Relaxed structures: Fm-3m ScS(100) on P-3m1 Mg3Sb2(10-11)

11 cells of ScS(100) on 4 of Mg3Sb2(10-11), with [013] along [2-1-1-3]; the film is strained by +3.6% and −3.0% in the plane and +0.2% along its normal. The learned potential PET-MAD placed the film on the substrate, for up to three pairs of terminations. DFT then relaxed up to 6 Å on each side of the interface, with the rest of the substrate held and the rest of the film rigid, and the same atoms of each slab alone.

The interface (84 Mg, 55 S, 56 Sb and 55 Sc atoms), relaxed in r2SCAN+rVV10:
250
Lattice="2.2795 8.2143 0 -15.9567 8.2143 0 0 0 50.4" pbc="T T F"
Mg -0.003 1.534 7.491
Mg -11.401 9.749 7.491
Mg -6.842 9.749 7.491
Mg -2.283 9.749 7.491
Sb -2.283 3.074 7.86
Sb -13.68 11.288 7.86
Sb -9.121 11.288 7.86
Sb -4.562 11.288 7.86
Mg -9.119 5.121 8.545
Mg -4.56 5.121 8.545
Mg -0.001 5.121 8.545
Sb -11.401 7.112 8.502
Sb -6.842 7.112 8.502
Sb -2.282 7.113 8.502
Mg -11.398 13.335 8.545
Sb -13.68 15.327 8.502
Mg -13.681 8.589 9.34
Mg -9.122 8.589 9.34
Mg -4.563 8.589 9.34
Mg -0.004 8.589 9.34
Mg -2.277 3.335 10.691
Mg -13.675 11.549 10.691
Mg -9.116 11.549 10.691
Mg -4.557 11.549 10.691
Sb -9.12 4.881 11.417
Sb -4.561 4.881 11.417
Sb -0.001 4.881 11.417
Sb -11.399 13.095 11.417
Mg -11.394 6.996 11.625
Mg -6.835 6.996 11.625
Mg -2.276 6.996 11.625
Mg -13.673 15.21 11.625
Sb -13.677 9.008 12.123
Sb -9.118 9.008 12.123
Sb -4.559 9.008 12.123
Sb 0 9.008 12.123
Mg 0 2.308 12.794
Mg -11.398 10.523 12.794
Mg -6.839 10.523 12.794
Mg -2.28 10.523 12.794
Mg -9.118 5.255 14.18
Mg -4.559 5.255 14.18
Mg 0 5.255 14.18
Mg -11.398 13.469 14.18
Sb -11.398 6.769 14.851
Sb -6.839 6.769 14.851
Sb -2.28 6.769 14.851
Sb -13.677 14.983 14.851
Mg -13.677 8.838 15.218
Mg -9.118 8.838 15.218
Mg -4.559 8.838 15.218
Mg 0 8.838 15.218
Sb -4.559 2.692 15.585
Sb 0 2.692 15.585
Sb -11.398 10.906 15.585
Sb -6.839 10.906 15.585
Mg -6.839 4.206 16.256
Mg -2.28 4.206 16.256
Mg -13.677 12.42 16.256
Mg -9.118 12.42 16.256
Mg -11.398 7.153 17.643
Mg -6.839 7.153 17.643
Mg -2.28 7.153 17.643
Mg -13.677 15.367 17.643
Sb -13.677 8.667 18.314
Sb -9.118 8.667 18.314
Sb -4.559 8.667 18.314
Sb 0 8.667 18.314
Mg -4.559 2.521 18.681
Mg 0 2.521 18.681
Mg -11.398 10.735 18.681
Mg -6.839 10.735 18.681
Sb -6.839 4.589 19.048
Sb -2.28 4.589 19.048
Sb -13.677 12.804 19.048
Sb -9.118 12.804 19.048
Mg -9.118 6.104 19.718
Mg -4.559 6.104 19.718
Mg 0 6.104 19.718
Mg -11.398 14.318 19.718
Mg -13.677 9.05 21.105
Mg -9.118 9.05 21.105
Mg -4.559 9.05 21.105
Mg 0 9.05 21.105
Sb -4.559 2.35 21.776
Sb 0 2.35 21.776
Sb -11.398 10.565 21.776
Sb -6.839 10.565 21.776
Mg -6.839 4.419 22.143
Mg -2.28 4.419 22.143
Mg -13.677 12.633 22.143
Mg -9.118 12.633 22.143
Sb -9.118 6.487 22.51
Sb -4.559 6.487 22.51
Sb 0 6.487 22.51
Sb -11.398 14.702 22.51
Mg -11.398 8.002 23.181
Mg -6.839 8.002 23.181
Mg -2.28 8.002 23.181
Mg -13.677 16.216 23.181
Mg -4.559 2.734 24.567
Mg 0 2.734 24.567
Mg -11.398 10.948 24.567
Mg -6.839 10.948 24.567
Sb -2.296 4.249 25.198
Sb -6.866 4.223 25.347
Sb -9.129 12.404 25.323
Sb -13.655 12.461 25.298
Mg -9.109 6.232 25.492
Mg -11.419 14.503 25.501
Mg -4.576 6.282 25.674
Mg 0.008 6.318 25.655
Sb -6.808 8.318 25.945
Sb -2.266 8.412 25.935
Sb -11.451 8.256 25.96
Sb -15.897 8.364 25.981
Mg -9.151 9.753 26.541
Mg -2.227 1.709 26.634
Mg -13.668 9.927 26.675
Mg -4.554 9.864 26.727
Mg -2.31 4.808 27.953
Mg -9.069 12.632 28.139
Mg -13.605 13.001 28.101
Mg -6.815 4.573 28.172
Sb -0.023 6.339 28.64
Mg -7.022 7.844 28.835
Mg -11.283 7.76 28.87
Mg -2.213 8.29 28.85
Sb -4.609 6.266 28.963
Mg 2.19 8.228 29.117
Sb -9.14 5.801 29.245
Sb -11.238 14.075 29.233
Sb -9.116 9.782 29.317
Sb -2.184 2.226 29.386
Sb -13.888 10.305 29.437
Sb -4.369 10.156 29.553
Mg -4.439 3.711 30.002
Mg -0.056 3.93 29.974
Mg -11.397 11.254 29.99
Mg -6.91 11.37 30.068
Sc -13.687 7.957 31.427
S -0.201 5.006 32.328
S -11.387 6.897 32.348
S -7.74 7.523 32.332
S -3.735 4.306 32.389
S -0.872 8.743 32.394
S -11.821 10.533 32.416
S -8.337 11.317 32.395
S -12.673 14.07 32.44
Sc -1.723 2.693 32.5
S -7.21 3.773 32.459
Sc -9.231 5.405 32.457
Sc -5.735 5.957 32.517
Sc 1.283 7.381 32.51
S -4.281 8.054 32.457
Sc -9.787 9.012 32.452
S -15.489 9.517 32.482
Sc -14.062 11.695 32.507
Sc -10.442 12.914 32.538
Sc -2.252 6.555 32.584
Sc -6.236 9.656 32.58
Sc -2.98 10.254 32.564
Sc -3.688 4.347 35.006
Sc -0.183 5.057 34.961
S -9.256 5.245 35.042
Sc -11.328 6.72 34.968
Sc -7.808 7.447 34.969
Sc -4.292 8.149 35.031
S -13.41 8.182 35.039
Sc -0.801 8.864 35.007
S -9.854 8.963 35.033
Sc -15.517 9.629 35.033
Sc -11.907 10.458 34.99
Sc -8.387 11.226 34.982
Sc -4.949 11.913 35.022
Sc -12.595 14.117 35.013
S -1.635 2.861 35.055
S -5.741 5.911 35.063
S -2.236 6.599 35.083
S 1.265 7.354 35.053
S -6.359 9.667 35.091
S -2.877 10.376 35.088
S -14.034 11.861 35.058
S -10.481 12.69 35.07
Sc -1.602 2.929 37.65
S -3.675 4.422 37.65
Sc -9.27 5.169 37.65
S -0.152 5.169 37.65
Sc -5.747 5.916 37.65
S -11.342 6.662 37.65
Sc -2.224 6.663 37.65
S -7.819 7.409 37.65
Sc 1.299 7.409 37.65
Sc -13.414 8.156 37.65
S -4.296 8.156 37.65
Sc -9.891 8.903 37.65
S -0.773 8.903 37.65
S -15.487 9.649 37.65
Sc -6.369 9.65 37.65
S -11.964 10.396 37.65
Sc -2.846 10.396 37.65
S -8.441 11.143 37.65
Sc -14.036 11.89 37.65
S -4.918 11.89 37.65
Sc -10.513 12.636 37.65
S -12.585 14.13 37.65
S -1.603 2.925 40.192
S -9.271 5.165 40.192
S -5.748 5.912 40.192
S -2.225 6.658 40.192
S 1.298 7.405 40.192
S -13.415 8.152 40.192
S -9.892 8.899 40.192
S -6.37 9.645 40.192
S -2.847 10.392 40.192
S -14.037 11.886 40.192
S -10.514 12.632 40.192
Sc -3.673 4.42 40.276
Sc -0.15 5.167 40.276
Sc -11.34 6.66 40.276
Sc -7.817 7.407 40.276
Sc -4.295 8.153 40.276
Sc -0.772 8.9 40.276
Sc -15.485 9.647 40.276
Sc -11.962 10.394 40.276
Sc -8.439 11.14 40.276
Sc -4.916 11.887 40.276
Sc -12.584 14.127 40.276
Sc -1.602 2.925 42.652
Sc -9.269 5.165 42.652
Sc -5.747 5.912 42.652
Sc -2.224 6.659 42.652
Sc 1.299 7.405 42.652
Sc -13.414 8.152 42.652
Sc -9.891 8.899 42.652
Sc -6.368 9.646 42.652
Sc -2.845 10.392 42.652
Sc -14.036 11.886 42.652
Sc -10.513 12.633 42.652
S -3.674 4.419 42.957
S -0.151 5.166 42.957
S -11.341 6.659 42.957
S -7.819 7.406 42.957
S -4.296 8.152 42.957
S -0.773 8.899 42.957
S -15.486 9.646 42.957
S -11.963 10.393 42.957
S -8.44 11.139 42.957
S -4.917 11.886 42.957
S -12.585 14.127 42.957

The strained slab of Fm-3m ScS(100) alone (55 S and 55 Sc atoms), relaxed in r2SCAN+rVV10:
110
Lattice="2.2795 8.2143 0 -15.9567 8.2143 0 0 0 24" pbc="T T F"
S -3.681 4.396 6.64
S -0.158 5.143 6.64
S -11.348 6.636 6.64
S -7.825 7.383 6.64
S -4.302 8.13 6.64
S -0.78 8.877 6.64
S -15.493 9.623 6.64
S -11.97 10.371 6.64
S -8.447 11.117 6.641
S -4.924 11.864 6.64
S -12.592 14.104 6.641
Sc -1.609 2.903 6.99
Sc -9.276 5.144 6.99
Sc -5.753 5.889 6.99
Sc -2.231 6.636 6.99
Sc 1.293 7.383 6.99
Sc -13.42 8.131 6.99
Sc -9.898 8.876 6.991
Sc -6.375 9.623 6.99
Sc -2.852 10.371 6.99
Sc -14.043 11.863 6.99
Sc -10.52 12.61 6.99
Sc -3.681 4.397 9.32
Sc -0.159 5.143 9.32
Sc -11.346 6.64 9.32
Sc -7.826 7.384 9.32
Sc -4.303 8.13 9.32
Sc -0.779 8.879 9.32
Sc -15.492 9.625 9.32
Sc -11.971 10.369 9.32
Sc -8.448 11.116 9.32
Sc -4.923 11.866 9.32
Sc -12.592 14.105 9.32
S -1.609 2.904 9.456
S -9.277 5.143 9.456
S -5.753 5.891 9.456
S -2.23 6.638 9.456
S 1.292 7.384 9.456
S -13.421 8.13 9.456
S -9.898 8.878 9.456
S -6.375 9.625 9.456
S -2.852 10.371 9.456
S -14.042 11.865 9.456
S -10.519 12.612 9.455
Sc -1.609 2.907 12.005
S -3.681 4.4 12.005
Sc -9.277 5.147 12.005
S -0.158 5.147 12.005
Sc -5.754 5.894 12.005
S -11.349 6.641 12.005
Sc -2.231 6.641 12.005
S -7.826 7.387 12.005
Sc 1.292 7.387 12.005
Sc -13.421 8.134 12.005
S -4.303 8.134 12.005
Sc -9.898 8.881 12.005
S -0.78 8.881 12.005
S -15.493 9.628 12.005
Sc -6.375 9.628 12.005
S -11.97 10.374 12.005
Sc -2.852 10.374 12.005
S -8.448 11.121 12.005
Sc -14.043 11.868 12.005
S -4.925 11.868 12.005
Sc -10.52 12.615 12.005
S -12.592 14.108 12.005
S -1.61 2.903 14.547
S -9.278 5.143 14.547
S -5.755 5.89 14.547
S -2.232 6.637 14.547
S 1.291 7.383 14.547
S -13.422 8.13 14.547
S -9.899 8.877 14.547
S -6.376 9.623 14.547
S -2.853 10.37 14.547
S -14.044 11.864 14.547
S -10.521 12.611 14.547
Sc -3.68 4.398 14.631
Sc -0.157 5.145 14.631
Sc -11.347 6.638 14.631
Sc -7.824 7.385 14.631
Sc -4.301 8.132 14.631
Sc -0.779 8.878 14.631
Sc -15.492 9.625 14.631
Sc -11.969 10.372 14.631
Sc -8.446 11.119 14.631
Sc -4.923 11.865 14.631
Sc -12.591 14.106 14.631
Sc -1.609 2.903 17.006
Sc -9.276 5.143 17.006
Sc -5.753 5.89 17.006
Sc -2.23 6.637 17.006
Sc 1.292 7.384 17.006
Sc -13.421 8.13 17.006
Sc -9.898 8.877 17.006
Sc -6.375 9.624 17.006
Sc -2.852 10.37 17.006
Sc -14.043 11.864 17.006
Sc -10.52 12.611 17.006
S -3.681 4.397 17.312
S -0.158 5.144 17.312
S -11.348 6.637 17.312
S -7.825 7.384 17.312
S -4.302 8.131 17.312
S -0.78 8.877 17.312
S -15.493 9.624 17.312
S -11.97 10.371 17.312
S -8.447 11.118 17.312
S -4.924 11.864 17.312
S -12.592 14.105 17.312
